Relaxed point defects in WN18 (P-3)

Each is one defect in a periodic cell, named by the atoms that it adds and removes. Nearby atoms may have rearranged, and its site needn't be the most stable one. Unless it was free, the lattice is the bulk crystal's, which may come from another functional.

Ta in place of one W atom (N108TaW5, charge -1), loosely relaxed in r2SCAN+rVV10:
114
Lattice="9.2773 0 -7.2616 -4.6387 8.0344 -7.2616 4.6387 8.0344 7.2616" pbc="T T T"
N 5.633 6.448 -8.559
N 5.525 9.686 -8.555
N 8.028 4.316 -8.53
N -0.254 6.917 -8.473
N 2.739 7.979 -8.524
N 6.119 12.826 -8.464
N 4.621 4.327 -8.37
N 5.159 5.413 -8.44
N 2.084 8.914 -8.422
N 6.66 9.789 -8.434
N 1.421 9.926 -8.372
N 7.866 9.866 -8.361
W 4.65 2.687 -7.284
W 0.004 5.357 -7.227
W 4.645 13.391 -7.228
N -1.432 6.151 -6.156
N 1.414 6.206 -6.158
N 8.746 2.579 -6.066
N 3.158 3.25 -6.057
N 9.296 3.651 -6.128
N 7.806 6.197 -6.136
N 2.622 6.279 -6.091
N -2.098 7.163 -6.099
N 7.148 7.205 -6.073
N 0.252 9.148 -6.057
N 4.129 10.67 -6.085
N 4.68 11.748 -6.141
N 6.048 14.246 -6.147
N 7.257 14.316 -6.086
N 8.245 1.548 -5.969
N 5.859 3.683 -6.045
N 3.757 6.381 -5.979
N -2.753 8.096 -5.995
N 6.501 8.151 -5.975
N 9.538 9.159 -6.038
N 3.639 9.64 -5.98
N 7.802 11.281 -6.041
N 1.23 11.711 -6.045
N 8.392 14.413 -5.977
N 5.44 0.928 -4.981
N 2.723 2.838 -5.006
N 5.766 4.265 -4.99
N 0.822 8.976 -5.003
N 10.089 8.951 -4.982
N -1.93 10.899 -4.98
N 7.36 10.899 -4.982
N 1.123 12.283 -4.986
N 10.371 12.298 -5.01
N 5.954 0.68 -3.982
N 2.261 2.485 -4.014
N 5.732 4.839 -3.995
N 10.604 8.696 -3.987
N 1.358 8.751 -4.011
N -2.41 10.581 -3.985
N 6.891 10.577 -3.982
N 1.082 12.851 -3.986
N 10.298 12.875 -4.019
N -1.115 3.159 -3.318
N 2.45 5.498 -3.317
N -1.361 7.406 -3.306
N 3.59 11.227 -3.255
N 7.032 13.559 -3.261
N 3.292 15.375 -3.258
N 8.205 3.17 -3.234
N 11.7 5.517 -3.24
N 7.923 7.361 -3.245
N -1.156 3.738 -2.32
N 1.981 5.154 -2.32
N 11.217 5.185 -2.251
N 8.451 7.111 -2.256
N -0.815 7.156 -2.32
N 3.535 11.803 -2.261
N 6.562 13.223 -2.266
N 3.819 15.135 -2.264
N 8.162 3.754 -2.245
N 0.877 1.637 -1.306
N 1.535 4.765 -1.272
N 5.643 6.432 -1.286
N -0.24 6.948 -1.282
N 2.781 7.977 -1.291
N 12.033 7.975 -1.278
N 5.537 9.698 -1.28
N 1.005 14.447 -1.274
N 2.008 1.753 -1.181
N 8.054 4.345 -1.193
N 5.158 5.401 -1.169
N 9.018 6.914 -1.204
N 2.114 8.899 -1.175
N 11.377 8.906 -1.165
N 6.674 9.799 -1.171
N 3.414 12.383 -1.207
N 6.121 12.824 -1.214
N 0.516 13.416 -1.169
N 3.216 1.839 -1.102
N 4.615 4.321 -1.101
N 1.435 9.903 -1.106
N 7.881 9.87 -1.112
N 10.71 9.914 -1.099
N -0.034 12.339 -1.117
W 4.619 2.684 -0.023
Ta 0.011 5.351 0.013
W -0.001 10.697 -0.026
N 7.843 6.144 1.116
N 1.475 6.212 1.128
N 4.674 11.749 1.108
N 3.167 3.241 1.229
N 2.676 6.287 1.196
N 7.182 7.159 1.167
N 9.529 9.156 1.221
N 4.125 10.669 1.168
N 1.23 11.717 1.198
N 3.818 6.383 1.3
N 6.531 8.096 1.267
N 3.638 9.639 1.275

Ta in place of one W atom (N108TaW5, charge +1), loosely relaxed in r2SCAN+rVV10:
114
Lattice="9.2773 0 -7.2616 -4.6387 8.0344 -7.2616 4.6387 8.0344 7.2616" pbc="T T T"
N 2.884 8.046 -8.847
N 5.885 6.462 -8.582
N -0.323 6.893 -8.633
N 2.186 8.926 -8.636
N 5.562 9.707 -8.647
N 5.353 5.452 -8.484
N 6.699 9.737 -8.496
N 1.493 9.907 -8.473
N 4.755 4.399 -8.43
N 7.906 9.743 -8.397
N 6.133 12.867 -8.448
W 4.74 2.746 -7.37
N -1.463 6.137 -6.268
N 1.36 6.328 -6.318
N 2.573 6.364 -6.337
N 3.716 6.426 -6.308
N 8.326 5.881 -6.245
N 0.116 9.275 -6.152
N 3.456 9.767 -6.229
N 4.02 10.764 -6.22
N 1.019 11.789 -6.185
N 4.639 11.803 -6.166
N 3.266 3.329 -6.127
N 5.98 3.706 -6.097
N -2.117 7.144 -6.133
N 9.543 9.046 -6.067
N 7.774 11.17 -6.118
N 6.074 14.266 -6.133
N 7.287 14.256 -6.113
N 7.536 6.627 -6.019
N -2.764 8.075 -5.951
N 8.429 14.278 -6.049
N 9.361 3.132 -5.855
N 8.718 2.11 -5.756
N 8.099 1.16 -5.618
N -1.885 10.993 -5.29
N 2.77 2.912 -5.107
N 5.808 4.341 -5.082
N 0.74 9.104 -5.12
N 0.986 12.259 -5.068
N 5.264 0.975 -5.005
N 10.139 8.844 -5.033
N 7.359 10.92 -5.01
N 10.373 12.274 -5.037
N 5.318 8.344 -4.547
N 1.314 8.89 -4.152
N -1.91 10.597 -4.223
N 2.251 2.561 -4.142
N 5.71 4.966 -4.121
N 10.692 8.598 -4.056
N 10.333 12.913 -4.082
N 6.908 10.728 -3.97
N 1.023 12.754 -4.033
N 5.587 0.736 -3.928
N 4.654 8.009 -3.722
N 2.443 5.563 -3.59
N -0.99 3.641 -3.3
N -0.941 7.008 -3.272
N 3.526 11.145 -3.338
N 7.13 13.642 -3.291
N 3.033 15.288 -3.318
N 8.112 3.218 -3.205
N 11.758 5.405 -3.25
N 7.973 7.469 -3.225
N 2.193 5.114 -2.567
N 3.509 11.735 -2.351
N 3.651 15.079 -2.372
N -0.366 7.074 -2.323
N 6.622 13.285 -2.325
N 8.115 3.834 -2.233
N -0.808 3.979 -2.219
N 11.251 5.15 -2.249
N 8.507 7.209 -2.24
N 1.988 4.656 -1.467
N 0.958 1.734 -1.265
N 2.107 1.734 -1.287
N 3.313 1.766 -1.322
N 4.741 4.293 -1.338
N 5.202 5.416 -1.284
N 5.633 6.475 -1.286
N 2.673 7.802 -1.269
N 12.112 8.003 -1.277
N 5.609 9.773 -1.298
N 3.429 12.331 -1.302
N 6.129 12.863 -1.303
N 0.953 14.374 -1.286
N 8.04 4.462 -1.204
N 9.082 6.999 -1.197
N 2.073 8.773 -1.168
N 11.473 8.95 -1.196
N 6.745 9.892 -1.223
N 7.953 9.984 -1.196
N 10.824 9.974 -1.163
N 0.505 13.324 -1.193
N -0.681 4.349 -1.068
N 1.463 9.819 -1.114
N -0.008 12.228 -1.144
W 4.693 2.673 -0.258
W 4.621 13.401 -0.104
W 9.298 5.436 0.032
W 0.011 10.606 -0.033
Ta 0.926 4.407 0.164
N 2.803 3.37 0.798
N 4.713 11.799 1.024
N 1.61 6.016 1.127
N 7.855 6.228 1.104
N 7.209 7.255 1.121
N 9.572 9.191 1.109
N 4.163 10.726 1.148
N 6.578 8.208 1.188
N 1.202 11.621 1.211
N 2.789 6.307 1.278
N 3.673 9.704 1.309
N 3.875 6.612 1.46

Ta in place of one W atom (N108TaW5, atomic moments summing to 0.7 μB), loosely relaxed in r2SCAN+rVV10:
114
Lattice="9.2773 0 -7.2616 -4.6387 8.0344 -7.2616 4.6387 8.0344 7.2616" pbc="T T T"
N 5.652 6.447 -8.631
N 2.681 7.944 -8.576
N 5.176 5.416 -8.478
N -0.261 6.897 -8.481
N 5.502 9.628 -8.453
N 6.048 12.828 -8.456
N 4.641 4.335 -8.374
N 2.008 8.855 -8.401
N 6.637 9.757 -8.363
N 1.33 9.85 -8.292
N 7.845 9.851 -8.326
N 8.155 4.41 -8.248
W 4.648 2.697 -7.265
W 9.251 10.777 -7.282
W 0.049 5.357 -7.232
N 7.816 6.844 -6.529
N 1.47 6.216 -6.181
N 2.68 6.312 -6.154
N -2.101 7.118 -6.203
N -2.809 8.016 -6.214
N 3.167 3.294 -6.05
N -1.376 6.148 -6.135
N 3.815 6.437 -6.079
N 6.944 7.357 -6.053
N 4.073 10.64 -6.075
N 4.605 11.727 -6.134
N 5.946 14.211 -6.127
N 7.155 14.265 -6.089
N 5.892 3.685 -6.044
N 0.055 9.163 -5.997
N 9.507 9.263 -5.999
N 3.607 9.599 -5.965
N 7.753 11.335 -6.045
N 1.135 11.679 -6.009
N 8.294 14.356 -6.005
N 8.017 1.252 -5.814
N 8.957 1.84 -5.838
N 9.424 4.696 -5.705
N 7.271 10.82 -5.061
N 2.685 2.864 -5.027
N 5.899 4.326 -5.02
N 0.723 8.93 -5.018
N 10.073 9.049 -4.953
N -2.026 10.98 -5.008
N 10.385 12.398 -5.032
N 5.281 0.915 -4.915
N 1.053 12.232 -4.936
N 9.289 4.563 -4.596
N 2.186 2.499 -4.058
N 5.981 4.951 -4.056
N 1.338 8.651 -4.086
N 6.776 10.372 -4.124
N 10.601 8.772 -3.97
N -2.471 10.676 -3.992
N 10.363 12.967 -4.034
N 5.71 0.639 -3.884
N 1.037 12.78 -3.926
N -1.657 7.804 -3.49
N 2.833 5.403 -3.43
N 7.993 7.363 -3.31
N 7.076 13.417 -3.302
N 11.576 5.597 -3.226
N 3.593 11.239 -3.24
N 3.14 15.336 -3.187
N 7.925 2.797 -2.997
N -1.285 3.243 -3.034
N -0.945 7.439 -2.664
N 2.214 5.191 -2.486
N 8.444 7.103 -2.284
N 6.593 13.145 -2.294
N 11.124 5.226 -2.235
N 3.549 11.803 -2.239
N 3.734 15.109 -2.229
N 7.99 3.534 -2.116
N -1.192 3.82 -2.046
N -0.171 7.083 -1.81
N 1.611 4.896 -1.477
N 2.897 8.213 -1.524
N 0.799 1.72 -1.347
N 5.641 6.443 -1.277
N 11.993 7.939 -1.277
N 2.157 9.058 -1.298
N 0.888 14.507 -1.346
N 1.932 1.81 -1.214
N 7.98 4.309 -1.19
N 5.166 5.406 -1.164
N 8.924 6.896 -1.195
N 5.536 9.749 -1.248
N 6.674 9.84 -1.156
N 3.441 12.366 -1.173
N 6.141 12.818 -1.223
N 0.41 13.475 -1.213
N 3.14 1.87 -1.126
N 4.629 4.323 -1.104
N 11.351 8.88 -1.148
N 7.884 9.901 -1.11
N 10.703 9.898 -1.063
N 1.395 9.982 -1.119
N -0.127 12.392 -1.13
Ta 0.217 5.802 -0.366
W 4.533 2.684 -0.003
W 9.185 5.324 0.027
N 1.63 6.727 0.716
N 7.762 6.127 1.123
N 2.773 6.594 1.097
N 3.022 3.318 1.176
N 7.131 7.162 1.178
N 9.474 9.167 1.245
N 4.106 10.715 1.212
N 1.197 11.827 1.167
N 4.701 11.77 1.151
N 6.508 8.118 1.271
N 3.577 9.704 1.311
N 3.863 6.505 1.441

Re in place of one W atom (N108ReW5, charge +1), loosely relaxed in r2SCAN+rVV10:
114
Lattice="9.2773 0 -7.2616 -4.6387 8.0344 -7.2616 4.6387 8.0344 7.2616" pbc="T T T"
N 5.67 6.399 -8.513
N -0.255 6.911 -8.474
N 2.778 7.972 -8.548
N 5.532 9.685 -8.547
N 6.117 12.819 -8.495
N 4.592 4.31 -8.38
N 8.068 4.354 -8.42
N 5.159 5.377 -8.423
N 2.118 8.901 -8.436
N 6.668 9.787 -8.44
N 1.447 9.909 -8.367
N 7.878 9.857 -8.381
W 0.004 5.355 -7.241
Re 9.292 5.353 -7.227
W 4.645 13.392 -7.247
N 7.862 6.098 -6.153
N 4.662 11.75 -6.168
N 6.055 14.229 -6.171
N 8.79 2.67 -6.093
N 5.877 3.689 -6.071
N 9.355 3.747 -6.137
N -1.431 6.152 -6.148
N 1.413 6.201 -6.15
N 2.621 6.279 -6.085
N 7.207 7.123 -6.11
N -2.1 7.161 -6.093
N 9.532 9.139 -6.065
N 4.119 10.669 -6.095
N 7.793 11.268 -6.059
N 1.226 11.723 -6.063
N 7.262 14.306 -6.094
N 8.302 1.643 -5.976
N 3.164 3.239 -6.044
N 3.756 6.385 -5.971
N -2.76 8.092 -5.987
N 6.555 8.055 -5.995
N 0.262 9.161 -6.041
N 3.638 9.636 -5.973
N 8.395 14.414 -5.968
N 5.475 0.932 -5.008
N 2.705 2.882 -4.984
N 5.735 4.256 -5.01
N 0.798 8.943 -4.98
N 10.095 8.979 -5.005
N -1.906 10.875 -5.002
N 7.344 10.864 -5.01
N 1.104 12.313 -5.014
N 10.416 12.291 -4.992
N 6.01 0.691 -4.019
N 2.219 2.585 -3.984
N 5.659 4.822 -4.013
N 1.297 8.669 -3.98
N 10.625 8.761 -4.008
N -2.359 10.525 -4.006
N 6.87 10.519 -4.021
N 1.044 12.898 -4.026
N 10.403 12.862 -3.992
N 8.225 3.232 -3.295
N 11.637 5.507 -3.298
N 7.964 7.317 -3.3
N 3.555 11.238 -3.264
N 7.04 13.528 -3.27
N 3.314 15.395 -3.267
N -1.022 3.214 -3.217
N 2.356 5.554 -3.223
N -1.36 7.304 -3.212
N 8.168 3.792 -2.291
N 11.183 5.175 -2.294
N 8.479 7.09 -2.296
N 3.516 11.81 -2.267
N 6.566 13.205 -2.274
N 3.831 15.144 -2.271
N -1.072 3.78 -2.22
N 1.904 5.21 -2.227
N -0.823 7.069 -2.226
N 0.895 1.689 -1.264
N 5.636 6.421 -1.277
N 12.032 7.979 -1.269
N 5.514 9.674 -1.303
N 0.993 14.483 -1.299
N 2.035 1.766 -1.164
N 8.048 4.354 -1.228
N 1.485 4.787 -1.167
N 5.151 5.389 -1.175
N -0.235 6.905 -1.175
N 9.027 6.917 -1.234
N 2.72 7.965 -1.243
N 2.083 8.914 -1.154
N 11.376 8.913 -1.169
N 6.648 9.779 -1.183
N 3.414 12.386 -1.207
N 6.118 12.822 -1.216
N 0.512 13.451 -1.183
N 3.242 1.816 -1.11
N 4.601 4.309 -1.123
N 1.436 9.935 -1.113
N 7.856 9.857 -1.107
N 10.712 9.927 -1.117
N -0.03 12.368 -1.112
W 4.651 2.67 -0.034
W -0.005 10.729 -0.038
W 9.262 10.7 -0.034
N 1.37 6.221 1.115
N 7.853 6.156 1.091
N 4.67 11.749 1.115
N 3.155 3.253 1.201
N 2.584 6.287 1.17
N 7.186 7.165 1.16
N 9.543 9.156 1.204
N 4.126 10.668 1.174
N 1.217 11.715 1.209
N 3.715 6.394 1.297
N 6.526 8.094 1.277
N 3.643 9.634 1.284

Re in place of one W atom (N108ReW5, charge -1, atomic moments summing to 1.8 μB), loosely relaxed in r2SCAN+rVV10:
114
Lattice="9.2773 0 -7.2616 -4.6387 8.0344 -7.2616 4.6387 8.0344 7.2616" pbc="T T T"
N 5.629 6.443 -8.555
N 5.537 9.678 -8.567
N 8.005 4.325 -8.457
N -0.257 6.915 -8.466
N 2.74 7.97 -8.516
N 6.124 12.834 -8.49
N 4.606 4.327 -8.375
N 5.149 5.41 -8.44
N 2.085 8.906 -8.421
N 6.671 9.78 -8.442
N 1.423 9.918 -8.378
N 7.878 9.854 -8.366
W 4.645 13.388 -7.253
Re 9.258 5.346 -7.245
W 0.009 5.353 -7.22
N 4.684 11.751 -6.16
N 6.045 14.25 -6.166
N 8.763 2.648 -6.125
N 3.151 3.245 -6.052
N 5.849 3.696 -6.055
N 9.383 3.686 -6.132
N -1.427 6.152 -6.143
N 1.41 6.202 -6.144
N 7.851 6.158 -6.111
N 2.616 6.277 -6.064
N -2.093 7.163 -6.074
N 7.194 7.17 -6.124
N 0.263 9.146 -6.057
N 4.136 10.672 -6.098
N 7.803 11.273 -6.05
N 1.226 11.721 -6.06
N 7.253 14.325 -6.095
N 8.243 1.622 -6.046
N -2.747 8.095 -5.96
N 6.551 8.123 -6.038
N 9.546 9.163 -6.039
N 3.649 9.641 -5.987
N 8.387 14.43 -5.976
N 3.75 6.382 -5.939
N 5.46 0.931 -4.994
N 2.715 2.844 -4.998
N 5.753 4.27 -4.996
N 0.825 8.971 -4.999
N 10.095 8.962 -4.981
N -1.917 10.889 -4.976
N 7.356 10.887 -4.995
N 1.117 12.302 -5.005
N 10.378 12.302 -5.005
N 5.983 0.679 -4.001
N 2.252 2.503 -4.002
N 5.715 4.838 -3.997
N 1.353 8.741 -4.004
N 10.608 8.713 -3.983
N -2.392 10.573 -3.978
N 6.882 10.563 -3.998
N 1.073 12.877 -4.01
N 10.316 12.876 -4.01
N -1.058 3.237 -3.28
N 8.214 3.18 -3.268
N 11.7 5.528 -3.268
N -1.312 7.315 -3.26
N 7.92 7.359 -3.269
N 3.585 11.238 -3.254
N 7.028 13.552 -3.263
N 3.306 15.377 -3.259
N 2.327 5.484 -3.248
N -1.12 3.798 -2.273
N 8.169 3.758 -2.275
N 11.22 5.195 -2.279
N -0.768 7.087 -2.266
N 8.447 7.111 -2.278
N 3.534 11.808 -2.256
N 6.562 13.22 -2.265
N 3.826 15.136 -2.262
N 1.889 5.141 -2.237
N 0.879 1.624 -1.317
N 5.633 6.423 -1.288
N 2.791 7.989 -1.299
N 12.03 7.984 -1.284
N 5.527 9.693 -1.278
N 1.011 14.447 -1.266
N 2.01 1.741 -1.184
N 8.059 4.342 -1.22
N 1.52 4.725 -1.162
N 5.146 5.392 -1.176
N -0.154 6.938 -1.236
N 9.013 6.914 -1.226
N 2.124 8.911 -1.177
N 11.373 8.915 -1.172
N 6.663 9.796 -1.17
N 3.418 12.381 -1.198
N 6.123 12.827 -1.209
N 0.519 13.417 -1.166
N 3.217 1.829 -1.102
N 4.601 4.313 -1.114
N 1.443 9.913 -1.104
N 7.871 9.868 -1.111
N 10.703 9.921 -1.11
N -0.033 12.34 -1.118
W 4.623 2.681 -0.027
W 0.008 10.697 -0.029
W 9.277 10.726 -0.029
N 7.843 6.144 1.098
N 4.677 11.751 1.12
N 3.173 3.228 1.229
N 1.375 6.222 1.177
N 2.58 6.268 1.156
N 3.73 6.347 1.229
N 7.176 7.153 1.158
N 9.535 9.163 1.216
N 4.127 10.673 1.189
N 1.228 11.726 1.2
N 6.518 8.085 1.266
N 3.638 9.644 1.305

Re in place of one W atom (N108ReW5, charge -3, atomic moments summing to 3.5 μB), loosely relaxed in r2SCAN+rVV10:
114
Lattice="9.2773 0 -7.2616 -4.6387 8.0344 -7.2616 4.6387 8.0344 7.2616" pbc="T T T"
N 5.608 6.459 -8.566
N 5.528 9.679 -8.564
N 7.968 4.407 -8.489
N -0.255 6.919 -8.476
N 2.737 7.961 -8.524
N 6.136 12.834 -8.485
N 4.604 4.334 -8.379
N 5.133 5.423 -8.442
N 2.083 8.9 -8.429
N 6.664 9.783 -8.442
N 1.415 9.907 -8.395
N 7.869 9.867 -8.379
W 4.649 13.391 -7.25
W 0.007 5.354 -7.226
N 8.778 2.659 -6.109
N 3.125 3.23 -6.055
N 9.401 3.691 -6.121
N 7.787 6.085 -6.119
N -1.419 6.163 -6.133
N 1.421 6.197 -6.134
N 2.627 6.276 -6.062
N 7.191 7.134 -6.109
N -2.087 7.17 -6.069
N 0.278 9.133 -6.055
N 4.132 10.665 -6.093
N 7.785 11.273 -6.053
N 1.235 11.73 -6.06
N 4.678 11.744 -6.144
N 6.056 14.242 -6.147
N 7.261 14.329 -6.086
N 8.241 1.638 -6.035
N 5.834 3.7 -6.042
N 6.559 8.099 -6.03
N 9.553 9.164 -6.032
N 3.639 9.635 -5.985
N 8.397 14.439 -5.966
N 3.762 6.38 -5.933
N -2.739 8.106 -5.948
N 5.455 0.922 -4.993
N 2.709 2.828 -4.994
N 5.746 4.258 -4.976
N 0.833 8.973 -4.993
N 10.087 8.968 -4.968
N -1.918 10.892 -4.963
N 7.348 10.889 -4.994
N 1.123 12.299 -5.001
N 10.369 12.31 -5.002
N 5.978 0.674 -3.997
N 2.256 2.481 -3.995
N 5.718 4.82 -3.972
N 10.591 8.716 -3.964
N 1.362 8.755 -3.994
N -2.392 10.583 -3.961
N 6.877 10.565 -3.994
N 1.079 12.871 -4.002
N 10.301 12.878 -4.003
N -1.068 3.246 -3.27
N 8.214 3.176 -3.267
N 2.369 5.491 -3.275
N 11.69 5.523 -3.274
N -1.307 7.335 -3.268
N 7.926 7.352 -3.274
N 3.583 11.234 -3.266
N 7.025 13.538 -3.274
N 3.308 15.373 -3.271
N -1.138 3.821 -2.269
N 8.169 3.753 -2.272
N 1.913 5.134 -2.273
N 11.216 5.19 -2.279
N -0.761 7.111 -2.273
N 8.453 7.109 -2.28
N 3.532 11.802 -2.265
N 6.563 13.21 -2.272
N 3.83 15.134 -2.272
N 0.876 1.591 -1.327
N 5.652 6.424 -1.281
N 2.805 7.993 -1.31
N 12.024 7.976 -1.285
N 5.522 9.69 -1.285
N 1.031 14.443 -1.26
N 2.006 1.72 -1.186
N 8.057 4.329 -1.214
N 1.502 4.686 -1.23
N 5.157 5.396 -1.171
N 9.013 6.922 -1.224
N -0.158 6.969 -1.237
N 2.131 8.911 -1.181
N 11.37 8.911 -1.171
N 6.66 9.792 -1.177
N 3.414 12.365 -1.204
N 6.137 12.823 -1.21
N 0.528 13.416 -1.168
N 3.211 1.825 -1.111
N 4.61 4.319 -1.12
N 1.439 9.903 -1.112
N 7.866 9.87 -1.13
N 10.7 9.916 -1.117
N -0.029 12.343 -1.137
W 4.616 2.677 -0.022
Re 0.015 5.355 0.013
W 0.006 10.699 -0.023
W 9.274 10.724 -0.023
N 7.852 6.155 1.115
N 1.396 6.296 1.133
N 4.668 11.743 1.13
N 3.161 3.221 1.236
N 2.602 6.297 1.159
N 7.179 7.158 1.168
N 9.537 9.145 1.213
N 4.116 10.668 1.193
N 1.227 11.75 1.197
N 3.753 6.372 1.251
N 6.52 8.091 1.278
N 3.619 9.641 1.309

Re in place of one W atom (N108ReW5, charge -2, atomic moments summing to 2.7 μB), loosely relaxed in r2SCAN+rVV10:
114
Lattice="9.2773 0 -7.2616 -4.6387 8.0344 -7.2616 4.6387 8.0344 7.2616" pbc="T T T"
N 5.612 6.455 -8.562
N 5.535 9.677 -8.564
N 7.98 4.388 -8.463
N -0.254 6.916 -8.473
N 2.739 7.965 -8.516
N 6.129 12.834 -8.496
N 4.599 4.334 -8.372
N 5.135 5.421 -8.441
N 2.085 8.902 -8.423
N 6.669 9.778 -8.439
N 1.422 9.913 -8.383
N 7.875 9.853 -8.369
W 4.645 13.39 -7.257
W 0.009 5.349 -7.221
N 4.686 11.748 -6.157
N 6.051 14.249 -6.163
N 8.782 2.661 -6.102
N 3.139 3.237 -6.057
N 9.393 3.702 -6.093
N 7.79 6.096 -6.114
N -1.425 6.154 -6.14
N 1.415 6.202 -6.144
N 2.621 6.277 -6.061
N 7.183 7.139 -6.113
N -2.09 7.164 -6.069
N 0.265 9.142 -6.056
N 4.136 10.671 -6.101
N 7.796 11.275 -6.054
N 1.233 11.719 -6.064
N 7.258 14.33 -6.095
N 8.25 1.637 -6.039
N 5.838 3.688 -6.045
N -2.743 8.099 -5.951
N 6.544 8.099 -6.039
N 9.544 9.167 -6.028
N 3.645 9.641 -5.992
N 8.393 14.436 -5.974
N 3.755 6.378 -5.931
N 5.455 0.923 -4.998
N 2.712 2.829 -5.001
N 5.748 4.258 -4.984
N 0.829 8.976 -4.998
N 10.087 8.966 -4.969
N -1.914 10.895 -4.969
N 7.351 10.89 -4.999
N 1.126 12.299 -5.009
N 10.37 12.308 -5.005
N 5.978 0.67 -4.005
N 2.254 2.481 -4.005
N 5.717 4.822 -3.983
N 10.595 8.718 -3.968
N 1.359 8.754 -4.002
N -2.388 10.584 -3.969
N 6.876 10.568 -4.002
N 1.085 12.876 -4.014
N 10.301 12.881 -4.01
N 8.209 3.165 -3.267
N -1.062 3.27 -3.27
N 2.338 5.475 -3.271
N 11.71 5.529 -3.271
N -1.308 7.327 -3.257
N 7.915 7.362 -3.273
N 3.583 11.234 -3.261
N 7.027 13.546 -3.272
N 3.306 15.374 -3.266
N 8.167 3.748 -2.276
N -1.128 3.83 -2.259
N 1.899 5.129 -2.258
N 11.225 5.194 -2.283
N -0.761 7.101 -2.263
N 8.446 7.112 -2.284
N 3.532 11.805 -2.262
N 6.561 13.214 -2.273
N 3.828 15.133 -2.268
N 0.875 1.602 -1.321
N 5.64 6.416 -1.287
N 2.801 7.99 -1.309
N 12.028 7.983 -1.283
N 5.526 9.688 -1.279
N 1.019 14.445 -1.259
N 2.005 1.724 -1.182
N 8.057 4.334 -1.223
N 1.509 4.693 -1.2
N 5.149 5.387 -1.176
N 9.015 6.917 -1.234
N -0.164 6.965 -1.222
N 2.132 8.91 -1.178
N 11.373 8.916 -1.171
N 6.664 9.79 -1.174
N 3.414 12.375 -1.204
N 6.128 12.822 -1.215
N 0.523 13.416 -1.164
N 3.211 1.821 -1.096
N 4.599 4.311 -1.117
N 1.446 9.908 -1.101
N 7.871 9.862 -1.12
N 10.705 9.924 -1.112
N -0.032 12.341 -1.122
W 4.621 2.678 -0.029
Re 0.017 5.36 0.026
W 0.008 10.692 -0.026
W 9.275 10.726 -0.029
N 7.847 6.148 1.1
N 4.675 11.746 1.123
N 3.177 3.229 1.235
N 1.397 6.282 1.159
N 2.603 6.297 1.157
N 3.755 6.371 1.228
N 7.176 7.154 1.157
N 9.531 9.154 1.212
N 4.123 10.67 1.194
N 1.228 11.734 1.2
N 6.518 8.086 1.266
N 3.631 9.642 1.313

Re in place of one W atom (N108ReW5, atomic moments summing to 0.9 μB), loosely relaxed in r2SCAN+rVV10:
114
Lattice="9.2773 0 -7.2616 -4.6387 8.0344 -7.2616 4.6387 8.0344 7.2616" pbc="T T T"
N 5.529 9.687 -8.57
N 5.649 6.41 -8.543
N -0.248 6.915 -8.488
N 2.764 7.969 -8.536
N 6.118 12.824 -8.496
N 4.602 4.305 -8.384
N 8.06 4.31 -8.382
N 5.157 5.381 -8.438
N 2.109 8.903 -8.43
N 6.663 9.794 -8.447
N 1.445 9.915 -8.372
N 7.869 9.872 -8.371
W 4.643 13.389 -7.257
W 0.005 5.353 -7.244
Re 9.282 5.358 -7.198
N -1.428 6.15 -6.163
N 1.412 6.201 -6.165
N 4.678 11.749 -6.168
N 6.048 14.24 -6.175
N 8.762 2.672 -6.106
N 3.155 3.237 -6.055
N 5.856 3.69 -6.066
N 9.309 3.754 -6.06
N 7.878 6.145 -6.069
N 2.618 6.276 -6.084
N -2.094 7.16 -6.092
N 7.207 7.154 -6.114
N 6.552 8.094 -6.055
N 0.266 9.15 -6.054
N 9.54 9.156 -6.058
N 4.13 10.671 -6.099
N 1.224 11.717 -6.052
N 7.255 14.315 -6.099
N 8.266 1.639 -6.043
N 3.752 6.381 -5.956
N -2.751 8.091 -5.973
N 3.645 9.64 -5.982
N 7.801 11.274 -6.045
N 8.389 14.42 -5.976
N 5.468 0.923 -4.996
N 2.71 2.861 -4.995
N 5.735 4.259 -5.005
N 0.814 8.953 -4.994
N 10.095 8.977 -4.998
N -1.912 10.872 -4.995
N 7.346 10.876 -4.997
N 1.111 12.309 -5.004
N 10.399 12.299 -5.002
N 5.999 0.671 -4.007
N 2.238 2.546 -3.995
N 5.676 4.824 -4.005
N 1.325 8.701 -3.995
N 10.615 8.744 -4
N -2.374 10.536 -3.997
N 6.865 10.54 -4.008
N 1.063 12.895 -4.015
N 10.362 12.87 -4.004
N 8.2 3.177 -3.266
N 11.702 5.505 -3.274
N 7.929 7.369 -3.272
N 3.566 11.23 -3.271
N 7.043 13.538 -3.276
N 3.306 15.396 -3.273
N -0.999 3.3 -3.244
N 2.285 5.519 -3.244
N -1.284 7.254 -3.24
N 8.16 3.759 -2.275
N 11.216 5.179 -2.284
N 8.456 7.114 -2.283
N 3.522 11.805 -2.276
N 6.568 13.21 -2.281
N 3.83 15.146 -2.28
N -1.064 3.822 -2.221
N 1.868 5.199 -2.221
N -0.793 7.049 -2.22
N 0.898 1.671 -1.292
N 5.638 6.426 -1.303
N 2.736 7.977 -1.274
N 12.037 7.974 -1.298
N 5.518 9.684 -1.289
N 1.002 14.469 -1.284
N 2.034 1.765 -1.178
N 8.056 4.347 -1.223
N 5.157 5.393 -1.184
N 9.021 6.913 -1.232
N 2.085 8.914 -1.169
N 11.377 8.903 -1.181
N 6.654 9.782 -1.176
N 3.414 12.386 -1.22
N 6.119 12.82 -1.228
N 0.514 13.439 -1.173
N 3.243 1.829 -1.112
N 4.614 4.313 -1.115
N 1.522 4.819 -1.122
N -0.285 6.937 -1.124
N 1.425 9.928 -1.114
N 7.862 9.851 -1.109
N 10.706 9.91 -1.114
N -0.037 12.361 -1.112
W 4.646 2.677 -0.03
W -0.006 10.721 -0.028
W 9.27 10.702 -0.032
N 7.847 6.145 1.091
N 4.673 11.748 1.099
N 3.161 3.232 1.209
N 1.388 6.184 1.194
N 2.598 6.257 1.155
N 3.741 6.348 1.22
N 7.181 7.155 1.156
N 9.536 9.154 1.217
N 4.127 10.67 1.177
N 1.223 11.724 1.201
N 6.524 8.087 1.269
N 3.644 9.638 1.303
